Relaxed crystal structures

AuInO2 (P63/mmc), relaxed in r2SCAN:
{"group": "P6_3/mmc", "cell": {"a": 3.318, "c": 12.379}, "sites": [["Au", "2c", "1/3", "2/3", 0.25], ["In", "2a", 0, 0, 0], ["O", "4f", "1/3", "2/3", 0.0843]]}

V2InC (P63/mmc), relaxed in r2SCAN:
{"group": "P6_3/mmc", "cell": {"a": 3.006, "c": 13.537}, "sites": [["V", "4f", "1/3", "2/3", 0.5776], ["In", "2c", "1/3", "2/3", 0.25], ["C", "2a", 0, 0, 0]]}

YPt2In (P63/mmc), relaxed in r2SCAN:
{"group": "P6_3/mmc", "cell": {"a": 4.547, "c": 9.021}, "sites": [["Y", "2c", "1/3", "2/3", 0.25], ["Pt", "4f", "1/3", "2/3", 0.5908], ["In", "2a", 0, 0, 0]]}

LaPd2In (P63/mmc), relaxed in r2SCAN:
{"group": "P6_3/mmc", "cell": {"a": 4.667, "c": 9.377}, "sites": [["La", "2c", "1/3", "2/3", 0.25], ["Pd", "4f", "1/3", "2/3", 0.5765], ["In", "2a", 0, 0, 0]]}

YPd2In (P63/mmc), relaxed in r2SCAN:
{"group": "P6_3/mmc", "cell": {"a": 4.576, "c": 8.914}, "sites": [["Y", "2c", "1/3", "2/3", 0.25], ["Pd", "4f", "1/3", "2/3", 0.5854], ["In", "2a", 0, 0, 0]]}
